Relaxed point defects in UCo3B2 (P6/mmm)

Each is one defect in a periodic cell, named by the atoms that it adds and removes. Nearby atoms may have rearranged, and its site needn't be the most stable one. Unless it was free, the lattice is the bulk crystal's, which may come from another functional.

Cu in place of one U atom (B24Co36CuU11, net moment 13.9 μB), relaxed in r2SCAN:
72
Lattice="-9.9075 0 0 4.9537 -8.5801 0 -2.4769 4.2901 9.0154" pbc="T T T"
U -0.044 -8.56 0.001
Cu -4.738 -8.295 0.001
B 2.383 -7.108 0.001
B -2.791 -7.043 0.001
B -4.697 -5.949 0.001
B 0.077 -5.726 0.001
U -7.378 -4.304 0.001
U -2.446 -4.276 0.001
B 0.052 -2.889 0.001
B -4.882 -2.847 0.001
B -7.48 -1.428 0.001
B -2.57 -1.45 0.001
Co -6.169 -6.457 1.379
Co -1.247 -6.432 1.392
Co -1.221 -2.119 1.377
Co -7.44 0.009 1.446
Co -2.48 0.004 1.439
Co -4.95 -4.302 1.461
Co -0.007 -4.29 1.528
Co -8.653 -2.167 1.52
Co -6.183 -2.143 1.451
Co 1.247 -6.42 1.599
Co -3.706 -2.151 1.585
Co -3.699 -6.416 1.725
U -9.897 -0.009 2.925
B 2.575 -7.14 2.995
B -0.106 -5.76 3.002
B -5.07 -5.735 3.022
U -2.499 -4.284 3.005
U 2.445 -4.283 3.006
B -5.013 -2.891 2.991
B -0.09 -2.829 2.986
B -7.379 -1.414 2.982
B -2.381 -1.427 2.989
U -4.913 -0.012 2.985
B -7.315 1.437 3.027
Co 1.239 -6.438 4.415
Co -3.712 -2.148 4.394
Co 1.224 -2.134 4.404
Co -3.728 -6.448 4.454
Co -4.961 -4.297 4.516
Co 0.011 -4.288 4.488
Co -7.438 -0.007 4.502
Co -2.466 0.002 4.53
Co -6.205 -2.158 4.564
Co -1.238 -2.148 4.603
Co -6.189 2.142 4.624
Co -1.253 2.156 4.614
B -4.902 -5.704 6.036
U -2.436 -4.302 6.033
B -4.838 -2.853 5.991
B 0.098 -2.85 6.023
B -2.583 -1.47 6.016
B -7.546 -1.445 5.996
U -4.975 0.006 6.012
U -0.032 0.007 6.012
B -7.49 1.399 6.027
B -2.566 1.461 6.032
B -4.858 2.863 6.029
U -7.42 -4.3 6.093
Co -6.176 -2.125 7.293
Co -1.23 -2.13 7.419
Co -6.183 2.139 7.432
Co -2.484 0 7.49
Co -11.13 2.123 7.498
Co -4.963 -4.281 7.572
Co -0.003 -4.286 7.578
Co -8.646 -2.167 7.639
Co -3.724 -2.142 7.626
Co -7.427 -0.012 7.557
Co -8.66 2.147 7.567
Co -3.698 2.171 7.641

Cu in place of one Co atom (B24Co35CuU12, net moment 17.2 μB), relaxed in r2SCAN:
72
Lattice="-9.9075 0 0 4.9537 -8.5801 0 -2.4769 4.2901 9.0154" pbc="T T T"
B 2.605 -7.104 0
B -0.129 -5.746 0.003
U -2.518 -4.287 0.007
U 2.434 -4.289 0.005
B -5.089 -2.809 0.001
B -2.358 -1.473 0.002
Co -3.717 -6.444 1.348
Co -8.672 -2.131 1.325
Co 1.245 -6.433 1.388
Co -3.71 -2.145 1.402
Co -4.95 -4.29 1.493
Co 0.007 -4.287 1.524
Cu -7.432 -0.001 1.539
Co -2.47 0.002 1.487
Co -6.188 -6.433 1.63
Co -1.229 -6.444 1.641
Co -6.188 -2.136 1.647
Co -1.231 -2.144 1.626
B -2.639 -7.052 3.037
B 2.364 -7.128 3.006
B -4.791 -5.758 3.007
B 0.125 -5.751 3.012
U -7.376 -4.311 3
U -2.424 -4.269 3.003
B -4.843 -2.85 3.013
B 0.2 -2.775 3.007
B -7.639 -1.551 3.033
B -2.569 -1.443 3.009
U -4.951 -0.007 3.021
U -0.078 0.014 3.015
Co -6.184 -6.434 4.373
Co -1.233 -6.435 4.393
Co -6.194 -2.14 4.372
Co -1.226 -2.142 4.388
Co -4.952 -4.289 4.525
Co 0.011 -4.285 4.483
Co -7.445 -0.001 4.475
Co -2.464 0.004 4.532
Co -3.708 -2.14 4.615
Co -3.705 2.145 4.629
Co 1.24 -2.148 4.69
Co -8.669 2.154 4.662
U -2.518 -4.295 6.007
U 2.443 -4.282 6.008
B -5.084 -2.811 6.004
B -0.126 -2.847 6.019
B -7.288 -1.454 6.018
B -2.349 -1.46 6.006
U -9.857 -0.004 6.017
U -4.915 0.009 6.013
B -7.312 1.44 6.004
B -2.331 1.476 6.016
B -10.05 2.818 6.018
B -5.061 2.854 6.003
Co -3.71 -2.139 7.373
Co 1.237 -2.144 7.386
Co -8.664 2.143 7.37
Co -3.716 2.149 7.387
Co -4.941 -4.286 7.506
Co -0.002 -4.29 7.525
Co -7.428 0.003 7.527
Co -2.475 0.001 7.505
Co -6.19 -2.144 7.648
Co -1.24 -2.144 7.636
Co -6.192 2.148 7.624
Co -11.147 2.149 7.652
U -7.424 -4.292 9
U -2.403 -4.284 9.011
B -4.803 -2.799 8.989
B -7.565 -1.464 9.01
B -2.608 1.45 9.008
B -9.748 2.801 8.985

Cu in place of one B atom (B23Co36CuU12, net moment 18.4 μB), relaxed in r2SCAN:
72
Lattice="-9.9075 0 0 4.9537 -8.5801 0 -2.4769 4.2901 9.0154" pbc="T T T"
B -2.636 -7.064 0
B 2.671 -7.038 0
Cu -4.986 -5.739 0
B -0.004 -5.723 0
U -7.432 -4.284 0
U -2.494 -4.3 0
B -4.958 -3.041 0
B -0.003 -2.862 0
B -7.424 -1.426 0
B -2.482 -1.432 0
U -9.903 -0.004 0
U -4.956 -0.001 0
Co 1.235 -6.447 1.446
Co -2.489 0.003 1.446
Co -1.232 -6.446 1.467
Co 0.002 -4.292 1.504
Co -8.667 -2.144 1.502
Co -6.192 -2.136 1.47
Co -3.722 -2.134 1.467
Co -1.239 -2.142 1.504
Co -7.423 -0.004 1.47
Co -3.662 -6.468 1.736
Co -4.955 -4.227 1.736
Co 3.651 -6.472 1.769
B 0.027 -5.763 2.978
U -2.462 -4.281 3.007
U 2.468 -4.287 3.014
B 0.005 -2.857 2.979
B -4.95 -2.782 3.036
B -7.412 -1.419 3.001
B -2.501 -1.385 2.978
U -4.958 -0.002 2.996
U -0.001 -0.009 3.014
B -7.361 1.394 3.036
B -4.957 -5.722 3.07
B -2.566 1.379 3.059
Co -0.009 -4.301 4.445
Co -1.253 -2.147 4.445
Co -3.7 -6.427 4.49
Co -1.221 -6.425 4.508
Co -4.939 -4.281 4.49
Co -6.177 -2.137 4.526
Co -3.698 -2.135 4.508
Co 1.23 -2.15 4.493
Co -7.416 0.009 4.526
Co -1.247 2.14 4.523
Co -2.486 -0.011 4.57
Co -3.73 2.143 4.57
B -7.433 -1.432 5.946
B -4.935 -5.709 6.014
B -0.024 -5.675 6.037
U -2.481 -4.292 6.02
U 2.475 -4.299 6.002
B -4.884 -2.896 5.979
B -0.089 -2.911 5.957
B -2.449 -1.473 6.037
U -4.939 0.009 6.008
U -0.008 0.003 6.002
B -2.471 1.433 6.036
B -7.427 1.509 5.979
Co 1.174 -2.182 7.246
Co -6.138 -2.178 7.28
Co -7.432 0.063 7.28
Co -4.946 -4.294 7.545
Co -3.709 -2.156 7.548
Co -2.474 -0.002 7.512
Co -11.144 2.146 7.514
Co -3.716 2.148 7.512
Co -8.669 2.154 7.545
Co -6.199 2.156 7.548
Co -0.012 -4.287 7.569
Co -1.242 -2.156 7.569
